Relaxed surfaces of La3BeAlS7 (P63)

Miller indices refer to the conventional cell with roughly a = 10.0 Å, c = 6.4 Å. A slab's termination, or an adsorbate's site, needn't be the most stable one. Unless it was free, the lattice is the bulk crystal's, which may come from another functional.

A (10-10) slab (4 Al, 4 Be, 12 La and 28 S atoms), relaxed in r2SCAN with the first 24 atoms held:
48
Lattice="6.4288 0 0 0 9.9956 0 0 0 32.9528" pbc="T T F"
S 1.419 1.663 12.372
S 1.419 8.109 12.76
La 0.012 5.348 13.222
Al 0.503 0 13.591
S 4.68 0 13.591
La 3.227 2.354 14.546
S 2.702 5.191 14.474
La 3.227 7.991 15.152
S 5.917 3.36 15.308
S 1.419 0.224 15.64
S 5.917 6.829 15.642
Be 2.536 4.998 16.476
Be 5.751 4.998 16.476
S 2.702 3.167 17.311
S 4.633 9.772 17.312
S 2.702 6.636 17.645
La 0.012 2.004 17.801
La 0.012 7.641 18.407
S 5.917 4.805 18.479
S 1.466 0 19.362
Al 3.717 0 19.362
La 3.227 4.648 19.731
S 4.633 1.887 20.193
S 4.633 8.333 20.581
S 4.796 4.757 8.701
S 2.323 8.157 8.73
Be 1.3 9.878 8.704
S 2.376 1.534 8.894
S 5.762 9.871 9.334
La 6.312 7.061 9.387
La 0.019 2.632 9.854
S 1.481 5.009 10.689
Al 3.739 4.983 10.672
La 3.27 9.698 11.006
S 4.559 6.897 11.624
S 4.595 3.332 11.962
S 1.381 6.663 20.991
S 1.345 3.099 21.329
La 0.055 0.297 21.947
Al 0.524 5.012 22.28
S 4.696 4.987 22.264
La 3.234 7.363 23.099
S 2.547 0.124 23.619
La 3.097 2.934 23.566
S 5.59 8.462 24.059
Be 4.514 0.118 24.249
S 5.537 1.838 24.223
S 1.582 5.239 24.252

A (10-10) slab (4 Al, 4 Be, 12 La and 28 S atoms), relaxed in r2SCAN:
48
Lattice="6.4288 0 0 0 9.9956 0 0 0 32.5048" pbc="T T F"
S 1.214 2.039 8.123
S 1.257 7.979 8.316
La 0.386 5.263 8.88
Al 0.451 0.058 9.015
S 4.639 9.958 8.984
S 2.92 5.095 9.879
La 3.167 2.103 10.121
La 3.219 8.029 10.506
S 5.863 3.369 10.807
S 1.347 0.119 11.146
S 5.932 6.751 11.077
Be 2.613 4.963 11.91
Be 5.717 4.979 11.991
S 2.68 3.162 12.794
S 4.614 9.785 12.756
S 2.717 6.621 13.031
La 6.426 2.007 13.288
La 0.037 7.658 13.813
S 5.922 4.82 13.986
S 1.465 9.992 14.818
Al 3.717 9.984 14.815
La 3.218 4.688 15.185
S 4.624 1.875 15.66
S 4.643 8.303 16.007
S 1.429 6.69 16.498
S 1.409 3.123 16.845
La 0.004 0.31 17.32
Al 0.503 5.01 17.689
S 4.679 5.002 17.687
S 2.707 0.178 18.519
La 3.251 7.335 18.692
La 3.211 2.991 19.217
S 5.931 8.372 19.473
S 5.895 1.836 19.711
S 1.4 5.209 19.749
Be 2.503 0.019 20.514
Be 5.827 0.035 20.595
S 4.562 4.878 21.359
S 2.718 8.242 21.427
S 2.649 1.628 21.698
La 0.004 6.965 21.999
La 6.382 2.895 22.384
S 6.135 9.898 22.626
Al 3.666 4.94 23.49
S 1.425 5.036 23.52
La 3.6 9.731 23.625
S 4.471 7.014 24.189
S 4.428 2.959 24.382

A (10-11) slab (4 Al, 4 Be, 12 La and 28 S atoms), relaxed in r2SCAN with the first 20 atoms held:
48
Lattice="9.9956 0 0 4.9978 10.7825 0 0 0 25.931" pbc="T T F"
S 9.803 7.052 11.059
S 11.658 10.25 11.089
La 7.352 2.291 11.244
La 12.639 7.306 11.523
La 7.002 6.82 11.885
Be 9.996 5.345 12.12
S 4.998 8.94 12.121
S 11.826 4.774 12.751
S 8.358 4.506 12.95
S 4.998 2.391 12.981
La 9.646 10.286 13.314
S 8.333 1.024 13.937
Al 4.998 10.282 13.928
S 11.633 8.299 14.137
S 1.887 0.713 14.168
S 5.222 5.924 14.302
S 8.165 8.03 14.336
La 10.345 3.144 14.615
Be 9.996 7.262 14.7
Al 4.998 3.733 14.788
S 9.948 9.223 7.813
La 9.677 6.547 8.339
S 13.4 8.086 8.741
S 11.652 4.559 8.858
S 6.906 7.638 8.862
Al 4.98 6.648 9.023
S 5.234 2.024 9.222
S 8.16 4.297 9.171
Be 9.989 3.577 9.381
Al 10.015 10.589 9.521
La 5.486 10.036 9.621
S 10.19 1.879 10.502
S 4.79 5.31 10.714
La 3.018 2.793 10.801
S 8.066 10.512 10.794
S 4.81 9.1 15.859
S 3.078 3.734 15.972
S 10.143 5.744 15.999
La 12.876 6.631 16.035
S 4.828 0.029 16.217
S 6.78 3.371 16.181
La 7.389 6.146 16.271
La 7.696 0.358 16.64
La 7.054 10.694 16.867
S 10.027 1.772 17.226
Be 9.961 9.085 17.396
S 11.859 8.618 17.865
S 8.172 8.316 18.012

A (10-12) slab (8 Al, 8 Be, 24 La and 56 S atoms), relaxed in r2SCAN with the first 41 atoms held:
96
Lattice="9.9956 0 0 0 18.4679 0 0 0 27.3622" pbc="T T F"
S 6.636 13.508 11.484
S 3.167 13.195 11.601
S 4.998 0.043 11.737
Be 0 3.121 11.735
La 2.644 5.171 11.711
Be 4.998 12.355 11.735
Al 0 15.471 11.838
La 7.002 4.603 11.922
S 8.109 8.482 11.981
S 1.663 8.118 12.116
S 1.831 2.397 12.181
S 8.358 2.083 12.298
S 8.333 16.932 12.272
S 1.887 16.568 12.407
S 5.191 10.535 12.588
S 4.998 6.572 12.741
La 7.991 11.354 12.844
La 2.354 10.786 13.054
S 9.772 13.868 13.41
La 0.35 0.31 13.516
Al 4.998 0.827 13.847
S 5.222 3.067 13.992
S 4.805 15.409 14.207
La 9.646 7.531 14.263
S 1.638 5.393 14.498
S 8.165 5.08 14.614
Be 0 4.24 14.749
S 0 10.396 14.75
Be 4.998 13.474 14.749
La 7.641 15.523 14.724
Al 4.998 7.356 14.851
La 2.004 14.956 14.935
S 3.111 0.367 14.995
S 6.661 0.003 15.13
S 6.829 12.75 15.195
S 3.335 8.817 15.286
S 3.36 12.436 15.311
S 6.885 8.453 15.421
S 0.193 2.42 15.601
S 0 16.925 15.754
La 2.993 3.239 15.857
S 5.205 0.84 7.908
S 4.663 13.262 8.108
Al 4.934 17.212 8.227
S 1.625 3.332 8.492
La 9.687 5.401 8.569
Be 9.982 2.174 8.748
S 8.158 3.013 8.675
S 9.957 8.113 8.669
Be 4.961 11.342 8.667
La 7.395 13.394 8.865
S 6.828 10.67 9.015
S 6.708 16.246 9.041
S 3.04 16.551 8.991
Al 4.974 5.226 9.179
S 3.33 6.595 9.234
S 3.39 10.244 9.246
La 2.068 12.677 9.164
S 6.882 6.251 9.317
S 0.181 0.296 9.423
La 2.876 1.069 9.747
S 9.914 14.536 9.734
La 7.445 0.565 9.976
S 4.805 3.439 10.405
La 5.398 8.578 10.418
Al 0.004 8.852 10.716
S 0.228 11.127 10.954
La 4.622 15.708 11.286
S 9.794 5.117 11.374
La 7.183 2.697 16.101
S 4.804 5.734 16.433
S 0.157 13.254 16.703
La 5.254 10.625 16.768
Al 0.008 10.974 16.934
La 4.656 18.051 17.245
S 9.841 7.337 17.3
S 3.174 15.527 17.541
S 6.556 15.774 17.509
S 4.931 2.286 17.696
La 2.717 7.449 17.654
La 7.032 6.983 17.767
Be 4.938 14.631 17.828
Be 9.978 5.42 17.917
S 8.077 10.696 18.066
Al 0.022 17.296 18.067
S 1.835 10.468 18.164
S 1.808 4.655 18.31
S 8.325 0.346 18.389
S 8.288 4.392 18.391
La 7.904 13.523 18.375
S 1.897 0.072 18.522
La 0.244 2.243 18.691
La 2.097 13.283 18.687
S 5.005 8.58 18.777
S 5.028 12.866 18.791
S 9.955 15.35 19.35
